Relaxed crystal structures

TlAsO4 (I41/a), relaxed in r2SCANh:
{"group": "I4_1/a", "origin": 2, "cell": {"a": 4.883, "c": 11.656}, "sites": [["Tl", "4a", 0, 0.25, 0.125], ["As", "4b", 0, 0.25, 0.625], ["O", "16f", 0.1589, 0.0005, 0.7013]]}

YMoO4 (I41/a), relaxed in r2SCANh:
{"group": "I4_1/a", "origin": 2, "cell": {"a": 5.178, "c": 11.026}, "sites": [["Y", "4a", 0, 0.25, 0.125], ["Mo", "4b", 0, 0.25, 0.625], ["O", "16f", 0.1711, -0.0066, 0.7079]]}

AlWO4 (C2/m), relaxed in r2SCANh:
{"group": "C2/m", "cell": {"a": 9.085, "b": 5.706, "c": 4.547, "beta": 92.32}, "sites": [["W", "4g", 0, 0.2276, 0], ["Al", "4i", 0.2607, 0, 0.489], ["O", "8j", 0.1503, 0.246, 0.3019], ["O", "4i", 0.1148, 0, 0.7776], ["O", "4i", 0.4025, 0, 0.1996]]}

YWO4 (P-1), relaxed in r2SCANh:
{"group": "P-1", "cell": {"a": 5.176, "b": 5.572, "c": 5.594, "alpha": 81.31, "beta": 101.55, "gamma": 92.91}, "sites": [["Y", "2i", 0.4662, 0.6988, 0.2025], ["W", "2i", -0.0271, 0.1677, 0.309], ["O", "2i", 0.1988, 0.857, 0.4201], ["O", "2i", 0.7655, 0.9882, 0.0815], ["O", "2i", 0.2756, 0.3457, 0.3896], ["O", "2i", 0.7547, 0.4374, 0.1396]]}

ScWO4 (P-1), relaxed in r2SCANh:
{"group": "P-1", "cell": {"a": 4.822, "b": 5.604, "c": 5.081, "alpha": 87.86, "beta": 94.17, "gamma": 91.01}, "sites": [["Sc", "2i", 0.5122, 0.6593, 0.2313], ["W", "2i", -0.0117, 0.1377, 0.2823], ["O", "2i", 0.2484, 0.8693, 0.4259], ["O", "2i", 0.7994, 0.8892, 0.0763], ["O", "2i", 0.2504, 0.3589, 0.3934], ["O", "2i", 0.729, 0.3692, 0.1081]]}

HfTaO4 (C2/m), relaxed in r2SCANh:
{"group": "C2/m", "cell": {"a": 9.653, "b": 6.21, "c": 4.835, "beta": 92.03}, "sites": [["Ta", "4g", 0, 0.2193, 0], ["Hf", "4i", 0.2726, 0, 0.49], ["O", "8j", 0.1512, 0.238, 0.2929], ["O", "4i", 0.1105, 0, 0.7834], ["O", "4i", 0.4146, 0, 0.1964]]}

YMoO4 (P-1), relaxed in r2SCANh:
{"group": "P-1", "cell": {"a": 5.141, "b": 5.575, "c": 5.638, "alpha": 80.88, "beta": 101.8, "gamma": 93.29}, "sites": [["Y", "2i", 0.4624, 0.6997, 0.2002], ["Mo", "2i", -0.0305, 0.173, 0.3131], ["O", "2i", 0.1986, 0.8635, 0.4185], ["O", "2i", 0.7645, 0.9946, 0.0877], ["O", "2i", 0.2742, 0.3484, 0.393], ["O", "2i", 0.7554, 0.4426, 0.1396]]}

ScWO4 (C2/m), relaxed in r2SCANh:
{"group": "C2/m", "cell": {"a": 9.577, "b": 5.991, "c": 4.788, "beta": 92.91}, "sites": [["W", "4g", 0, 0.2231, 0], ["Sc", "4i", 0.2711, 0, 0.4821], ["O", "8j", 0.1445, 0.2401, 0.2824], ["O", "4i", 0.1062, 0, 0.7883], ["O", "4i", 0.4146, 0, 0.1843]]}

ScWO4 (C2/m), relaxed in r2SCANh:
{"group": "C2/m", "cell": {"a": 12.561, "b": 3.947, "c": 6.754, "beta": 107.12}, "sites": [["W", "4i", 0.1062, 0, 0.7074], ["Sc", "4i", 0.1989, 0, 0.2963], ["O", "4i", 0.1368, 0, 0.9814], ["O", "4i", 0.2542, 0, 0.6462], ["O", "4i", 0.0571, 0, 0.3785], ["O", "4i", 0.3783, 0, 0.3094]]}

AlWO4 (C2/m), relaxed in r2SCANh:
{"group": "C2/m", "cell": {"a": 11.908, "b": 3.821, "c": 6.359, "beta": 107.17}, "sites": [["W", "4i", 0.1089, 0, 0.7296], ["Al", "4i", 0.202, 0, 0.3198], ["O", "4i", 0.1403, 0, 1.0188], ["O", "4i", 0.2633, 0, 0.6481], ["O", "4i", 0.0616, 0, 0.3757], ["O", "4i", 0.3597, 0, 0.3028]]}

TiTaO4 (C2/m), relaxed in r2SCANh:
{"group": "C2/m", "cell": {"a": 9.423, "b": 6.001, "c": 4.715, "beta": 89.42}, "sites": [["Ti", "4g", 0, 0.2347, 0], ["Ta", "4i", 0.2566, 0, 0.4868], ["O", "8j", 0.1489, 0.2516, 0.2982], ["O", "4i", 0.1033, 0, 0.7926], ["O", "4i", 0.4012, 0, 0.1962]]}
